Relaxed surfaces of HfC2Ta2B2 (P-6m2)

Miller indices refer to the conventional cell with roughly a = 3.1 Å, c = 17.3 Å. A slab's termination, or an adsorbate's site, needn't be the most stable one. Unless it was free, the lattice is the bulk crystal's, which may come from another functional.

A (0001) slab with B2 beyond the crystal's formula (6 B, 4 C, 2 Hf and 4 Ta atoms), relaxed in r2SCAN:
16
Lattice="3.1411 0 0 -1.5705 2.7202 0 0 0 32.3251" pbc="T T F"
B 0 0 7.533
B 1.571 0.907 7.561
Ta 0 1.813 9.165
C 0 0 10.468
Ta 1.571 0.907 11.744
C 0 1.813 13
Hf 0 0 14.405
B 1.571 0.907 16.163
B 0 1.813 16.163
Hf 0 0 17.92
C 0 1.813 19.325
Ta 1.571 0.907 20.581
C 0 0 21.857
Ta 0 1.813 23.16
B 0 0 24.792
B 1.571 0.907 24.764

A (0001) slab with B2Ta2 beyond the crystal's formula (6 B, 4 C, 2 Hf and 6 Ta atoms), relaxed in r2SCAN:
18
Lattice="3.1411 0 0 -1.5705 2.7202 0 0 0 35.5971" pbc="T T F"
Ta 0 1.813 7.626
B 0 0 9.105
B 1.571 0.907 9.112
Ta 0 1.813 10.762
C 0 0 12.096
Ta 1.571 0.907 13.423
C 0 1.813 14.634
Hf 0 0 16.04
B 1.571 0.907 17.799
B 0 1.813 17.799
Hf 0 0 19.558
C 0 1.813 20.963
Ta 1.571 0.907 22.174
C 0 0 23.501
Ta 0 1.813 24.835
B 0 0 26.492
B 1.571 0.907 26.485
Ta 0 1.813 27.971

A (0001) slab (8 B, 8 C, 4 Hf and 8 Ta atoms), relaxed in r2SCAN:
28
Lattice="3.1411 0 0 0 5.4405 0 0 0 32.3251" pbc="T T F"
B 0 0.102 7.641
B 1.571 0.766 7.682
Ta 0 1.786 9.183
Ta 1.571 4.511 9.166
C 0 0.011 10.45
C 1.571 2.724 10.445
Ta 0 3.619 11.738
Ta 1.571 0.907 11.755
C 0 1.824 12.995
C 1.571 4.541 12.998
Hf 0 0.017 14.406
Hf 1.571 2.736 14.407
B 1.571 0.921 16.164
B 0 1.829 16.163
B 0 3.641 16.161
B 1.571 4.55 16.162
Hf 0 0.016 17.918
Hf 1.571 2.737 17.92
C 0 1.821 19.327
C 1.571 4.545 19.33
Ta 1.571 0.899 20.587
Ta 0 3.628 20.57
C 0 0.003 21.88
C 1.571 2.732 21.875
Ta 1.571 4.507 23.142
Ta 0 1.791 23.159
B 0 3.486 24.643
B 1.571 2.823 24.684

A (0001) slab with C2HfTa2 beyond the crystal's formula (6 B, 8 C, 4 Hf and 8 Ta atoms), relaxed in r2SCAN:
26
Lattice="3.1411 0 0 -1.5705 2.7202 0 0 0 46.3781" pbc="T T F"
Ta 0 1.813 7.627
C 0 0 8.768
Ta 1.571 0.907 10.104
C 0 1.813 11.369
Hf 0 0 12.754
B 1.571 0.907 14.506
B 0 1.813 14.525
Hf 0 0 16.281
C 0 1.813 17.684
Ta 1.571 0.907 18.891
C 0 0 20.228
Ta 0 1.813 21.548
B 0 0 23.189
B 1.571 0.907 23.189
Ta 0 1.813 24.83
C 0 0 26.15
Ta 1.571 0.907 27.487
C 0 1.813 28.694
Hf 0 0 30.097
B 1.571 0.907 31.872
B 0 1.813 31.853
Hf 0 0 33.624
C 0 1.813 35.009
Ta 1.571 0.907 36.274
C 0 0 37.61
Ta 0 1.813 38.751

A (0001) slab with B2Hf2 beyond the crystal's formula (6 B, 4 C, 4 Hf and 4 Ta atoms), relaxed in r2SCAN:
18
Lattice="3.1411 0 0 -1.5705 2.7202 0 0 0 35.8438" pbc="T T F"
Hf 0 0 7.571
B 0 1.813 9.22
B 1.571 0.907 9.257
Hf 0 0 11.018
C 0 1.813 12.417
Ta 1.571 0.907 13.617
C 0 0 14.961
Ta 0 1.813 16.282
B 0 0 17.922
B 1.571 0.907 17.922
Ta 0 1.813 19.561
C 0 0 20.883
Ta 1.571 0.907 22.227
C 0 1.813 23.427
Hf 0 0 24.826
B 1.571 0.907 26.586
B 0 1.813 26.624
Hf 0 0 28.273
